Relaxed crystal structures

Sr5Nb4O15 (P-3c1), relaxed in r2SCAN+rVV10:
{"group": "P-3c1", "cell": {"a": 5.656, "c": 22.822}, "sites": [["Sr", "2a", 0, 0, 0.25], ["Sr", "4d", "1/3", "2/3", 0.0304], ["Sr", "4d", "1/3", "2/3", 0.3585], ["Nb", "4c", 0, 0, 0.09], ["Nb", "4d", "1/3", "2/3", 0.197], ["O", "6f", 0.4568, 0, 0.25], ["O", "12g", 0.1044, 0.3337, 0.4449], ["O", "12g", 0.1197, 0.3316, 0.6536]]}

LiGeNbO5 (Pnma), relaxed in r2SCAN+rVV10:
{"group": "Pnma", "cell": {"a": 7.734, "b": 6.704, "c": 7.481}, "sites": [["Li", "4a", 0, 0, 0], ["Ge", "4c", 0.1307, 0.25, 0.3655], ["Nb", "4c", 0.3384, 0.25, 0.7726], ["O", "4c", 0.1136, 0.25, 0.8361], ["O", "4c", 0.3164, 0.25, 0.498], ["O", "4c", 0.443, 0.25, 0.0025], ["O", "8d", 0.1251, 0.0398, 0.2301]]}

Ba7Nb4MoO20 (P3m1), relaxed in r2SCAN+rVV10:
{"group": "P3m1", "cell": {"a": 5.851, "c": 16.514}, "sites": [["Ba", "1a", 0, 0, 0], ["Ba", "1a", 0, 0, 0.268], ["Ba", "1a", 0, 0, 0.5614], ["Ba", "1b", "1/3", "2/3", 0.4515], ["Ba", "1b", "1/3", "2/3", 0.7011], ["Ba", "1c", "2/3", "1/3", 0.0981], ["Ba", "1c", "2/3", "1/3", 0.8484], ["Nb", "1a", 0, 0, 0.7764], ["Nb", "1b", "1/3", "2/3", 0.1783], ["Nb", "1b", "1/3", "2/3", 0.9258], ["Nb", "1c", "2/3", "1/3", 0.6241], ["Mo", "1c", "2/3", "1/3", 0.371], ["O", "1b", "1/3", "2/3", 0.2907], ["O", "1c", "2/3", "1/3", 0.2639], ["O", "3d", 0.1617, 0.8383, 0.1422], ["O", "3d", 0.1637, 0.8363, 0.8422], ["O", "3d", 0.4953, 0.5047, 0.9789], ["O", "3d", 0.5055, 0.4945, 0.5687], ["O", "3d", 0.8319, 0.1681, 0.4054], ["O", "3d", 0.8371, 0.1629, 0.7049]]}
